Relaxed crystal structures

Sr2FeSbO6 (P21/c), relaxed in r2SCAN+U:
{"group": "P2_1/c", "cell": {"a": 5.629, "b": 5.601, "c": 9.712, "beta": 125.43}, "sites": [["Sr", "4e", 0.2474, 0.0092, 0.7498], ["Fe", "2a", 0, 0, 0], ["Sb", "2d", 0.5, 0, 0.5], ["O", "4e", 0.2128, 0.2341, 0.4742], ["O", "4e", 0.2408, 0.7379, 0.4742], ["O", "4e", 0.3019, 0.0032, 0.2523]]}

FeIn2GaO6 (P-6m2), relaxed in r2SCAN+U:
{"group": "P-6m2", "cell": {"a": 3.332, "c": 12.13}, "sites": [["In", "2g", 0, 0, 0.2526], ["Fe", "1c", "1/3", "2/3", 0], ["Ga", "1f", "2/3", "1/3", 0.5], ["O", "1a", 0, 0, 0], ["O", "1b", 0, 0, 0.5], ["O", "2h", "1/3", "2/3", 0.1658], ["O", "2i", "2/3", "1/3", 0.3389]]}

FeSc2GaO6 (P-6m2), relaxed in r2SCAN+U:
{"group": "P-6m2", "cell": {"a": 3.298, "c": 11.824}, "sites": [["Sc", "2g", 0, 0, 0.2525], ["Fe", "1c", "1/3", "2/3", 0], ["Ga", "1f", "2/3", "1/3", 0.5], ["O", "1a", 0, 0, 0], ["O", "1b", 0, 0, 0.5], ["O", "2h", "1/3", "2/3", 0.1691], ["O", "2i", "2/3", "1/3", 0.3355]]}

FeSc2AlO6 (Pmn21), relaxed in r2SCAN+U:
{"group": "Pmn2_1", "cell": {"a": 3.28, "b": 11.514, "c": 5.689}, "sites": [["Sc", "2a", 0, 0.239, -0.0058], ["Sc", "2a", 0, 0.726, 0], ["Fe", "2a", 0, 1.0038, 0.3321], ["Al", "2a", 0, 0.5017, 0.6621], ["O", "2a", 0, 0.0173, 0.0029], ["O", "2a", 0, 0.5144, -0.0052], ["O", "2a", 0, 0.1744, 0.3468], ["O", "2a", 0, 0.831, 0.3115], ["O", "2a", 0, 0.3432, 0.6844], ["O", "2a", 0, 0.6602, 0.6466]]}

FeGaRh2O6 (P-6m2), relaxed in r2SCAN+U:
{"group": "P-6m2", "cell": {"a": 3.201, "c": 11.996}, "sites": [["Rh", "2g", 0, 0, 0.2523], ["Fe", "1c", "1/3", "2/3", 0], ["Ga", "1f", "2/3", "1/3", 0.5], ["O", "1a", 0, 0, 0], ["O", "1b", 0, 0, 0.5], ["O", "2h", "1/3", "2/3", 0.1725], ["O", "2i", "2/3", "1/3", 0.3323]]}

FeAlRh2O6 (P-6m2), relaxed in PBE+U:
{"group": "P-6m2", "cell": {"a": 3.195, "c": 12.048}, "sites": [["Rh", "2g", 0, 0, 0.2564], ["Fe", "1c", "1/3", "2/3", 0], ["Al", "1f", "2/3", "1/3", 0.5], ["O", "1a", 0, 0, 0], ["O", "1b", 0, 0, 0.5], ["O", "2h", "1/3", "2/3", 0.1764], ["O", "2i", "2/3", "1/3", 0.3387]]}

Ca2FeSbO6 (P21/c), relaxed in r2SCAN+U:
{"group": "P2_1/n", "cell": {"a": 5.429, "b": 5.559, "c": 7.74, "beta": 89.83}, "sites": [["Ca", "4e", 0.9879, 0.5496, 0.2494], ["Fe", "2a", 0, 0, 0], ["Sb", "2d", 0, 0, 0.5], ["O", "4e", 0.0909, 0.9716, 0.2525], ["O", "4e", 0.6996, 0.7918, 0.0483], ["O", "4e", 0.706, 0.7975, 0.4533]]}
